Relaxed structures from a DFT study of N on Se's site at the intrinsic stacking fault on (111) in ZnSe (F-43m)

They can include metastable forms and reference structures, such as a clean host or a free molecule. Learned potentials proposed many of the starting structures, and made any amorphous part.

A guest at one site (NSe95Zn96, charge -1), relaxed in r2SCAN:
192
Lattice="12.0207 -6.9402 0 0 13.8803 0 0 0 26.1967" pbc="T T T"
Se 0.039 0.023 2.337
Se 3.969 0.023 2.337
Se 2.004 3.426 2.337
Se 6 -3.464 2.426
Se 10.023 -3.473 2.425
Se 8.004 0.007 2.426
Se 6.005 3.467 2.425
Se 10.028 3.476 2.426
Se -0.001 6.929 2.426
Se 4.008 6.929 2.426
Se 8.024 6.947 2.426
Se 2.004 10.417 2.425
Zn 8.015 -4.615 3.23
Zn 10.008 -1.163 3.23
Zn 2.004 -1.126 3.223
Zn 5.961 -1.128 3.184
Zn 0.026 2.299 3.223
Zn 3.981 2.299 3.223
Zn 8.013 2.325 3.23
Zn 2.004 5.727 3.184
Zn 6.02 5.777 3.23
Zn 10.067 5.812 3.184
Zn 0.011 9.249 3.23
Zn 3.997 9.249 3.23
Se 8.011 -4.623 5.698
Se 2.004 -1.154 5.692
Se 10.014 -1.156 5.698
Se 5.997 -1.149 5.667
Se 0.002 2.313 5.692
Se 4.006 2.313 5.692
Se 8.017 2.317 5.698
Se 2.004 5.769 5.667
Se 6.015 5.785 5.698
Se 10.031 5.792 5.667
Se 0.002 9.25 5.698
Se 4.006 9.25 5.698
Zn 10.02 -5.783 6.505
Zn 4.006 -2.311 6.505
Zn 8 -2.304 6.499
Zn 2.004 1.157 6.51
Zn 6.008 1.157 6.505
Zn 10.018 1.157 6.514
Zn 0.002 4.625 6.505
Zn 4.006 4.625 6.505
Zn 8.029 4.636 6.499
Zn 2.004 8.08 6.499
Zn 6.011 8.097 6.514
Zn 0.001 11.57 6.505
Se 10.018 -5.784 8.971
Se 4.008 -2.313 8.971
Se 8.01 -2.31 8.967
Se 2.004 1.157 8.975
Se 6.011 1.157 8.971
Se 10.018 1.157 8.978
Se 0.001 4.628 8.971
Se 4.007 4.628 8.971
Se 8.019 4.63 8.967
Se 2.004 8.092 8.967
Se 6.011 8.097 8.978
Se 0 11.568 8.971
Zn 6.01 -3.468 9.801
Zn 10.015 -3.468 9.793
Zn 0 0 9.8
Zn 4.007 0 9.8
Zn 8.013 0 9.801
Zn 2.004 3.471 9.8
Zn 6.013 3.472 9.793
Zn 10.018 3.472 9.801
Zn 0.001 6.939 9.801
Zn 4.006 6.94 9.801
Zn 8.016 6.94 9.801
Zn 2.004 10.408 9.793
Se 6.011 -3.468 12.267
Se 10.018 -3.47 12.261
Se 0 0 12.265
Se 4.007 0 12.265
Se 8.013 -0.001 12.267
Se 2.004 3.471 12.265
Se 6.01 3.47 12.261
Se 10.017 3.472 12.266
Se 0.002 6.94 12.266
Se 4.005 6.94 12.267
Se 8.015 6.939 12.267
Se 2.004 10.411 12.261
Zn 10.018 -5.782 13.099
Zn 4.006 -2.313 13.1
Zn 8.017 -2.315 13.102
Zn 2.004 1.157 13.099
Zn 6.01 1.158 13.1
Zn 10.017 1.157 13.095
Zn 0 4.626 13.099
Zn 4.008 4.626 13.1
Zn 8.011 4.625 13.102
Zn 2.004 8.101 13.102
Zn 6.01 8.097 13.095
Zn 0.002 11.568 13.1
Se 10.019 -5.784 15.56
Se 4.007 -2.311 15.56
Se 8.023 -2.318 15.562
Se 2.004 1.157 15.558
Se 6.009 1.156 15.56
Se 10.017 1.157 15.554
Se 0.002 4.627 15.56
Se 4.005 4.626 15.56
Se 8.005 4.622 15.562
Se 2.004 8.108 15.562
Se 6.01 8.097 15.554
Se 0 11.57 15.56
Zn 6.013 -3.469 16.386
Zn 10.026 -3.475 16.406
Zn 0.002 0.002 16.398
Zn 4.005 0.002 16.398
Zn 8.015 -0.001 16.386
Zn 2.004 3.468 16.398
Zn 6.001 3.465 16.406
Zn 10.015 3.471 16.386
Zn 0.001 6.942 16.386
Zn 4.006 6.942 16.386
Zn 8.013 6.939 16.386
Zn 2.004 10.421 16.406
Se 6.015 -3.47 18.834
Se 0.003 0.002 18.846
Se 4.004 0.002 18.846
Se 8.016 -0.003 18.834
Se 2.003 3.468 18.846
Se 10.013 3.47 18.834
Se 0.002 6.945 18.834
Se 4.005 6.945 18.834
Se 8.011 6.937 18.834
Se 10.04 -3.483 18.858
Se 5.988 3.458 18.858
Se 2.003 10.437 18.858
Zn 8.019 -4.628 19.664
Zn 6.009 -1.155 19.669
Zn 10.022 -1.16 19.664
Zn 2.003 -1.126 19.729
Zn 0.026 2.299 19.729
Zn 3.981 2.299 19.729
Zn 8.008 2.312 19.664
Zn 2.004 5.783 19.67
Zn 6.006 5.78 19.664
Zn 10.018 5.785 19.669
Zn 0.001 9.26 19.664
Zn 4.006 9.26 19.664
Se 8.019 -4.629 22.11
Se 6.001 -1.151 22.11
Se 10.022 -1.159 22.11
Se 8.009 2.311 22.11
Se 2.004 5.773 22.11
Se 6.005 5.781 22.11
Se 10.027 5.789 22.11
Se 0 9.26 22.11
Se 4.007 9.26 22.11
Se 2.004 -1.08 22.175
Se 0.066 2.276 22.175
Se 3.941 2.276 22.175
Zn 10.04 -5.763 22.941
Zn 8.005 -2.308 22.919
Zn 12.015 -2.343 22.941
Zn 5.988 1.177 22.941
Zn 10.017 1.157 22.931
Zn 4.013 4.597 22.941
Zn 8.023 4.633 22.919
Zn 2.004 8.087 22.919
Zn 6.01 8.097 22.931
Zn 0.029 11.577 22.941
Zn 3.978 11.577 22.941
Zn 2.004 1.157 23.404
Se 10.116 -5.798 25.381
Se 8.006 -2.308 25.369
Se 3.971 -2.22 25.381
Se 5.912 1.142 25.381
N 2.004 1.157 25.365
Se 10.017 1.157 25.381
Se 0.062 4.55 25.381
Se 3.945 4.55 25.381
Se 8.022 4.632 25.369
Se 2.004 8.088 25.369
Se 6.011 8.097 25.381
Se 0.036 11.66 25.381
Zn 0.399 0.231 26.013
Zn 3.608 0.231 26.013
Zn 2.004 3.01 26.013
Zn 10.029 -3.476 26.147
Zn 5.999 3.464 26.147
Zn 2.004 10.425 26.147
Zn 5.963 -3.431 26.16
Zn 7.957 0.022 26.16
Zn 10.065 3.509 26.16
Zn 0.009 6.88 26.16
Zn 3.998 6.88 26.16
Zn 8.071 6.963 26.16
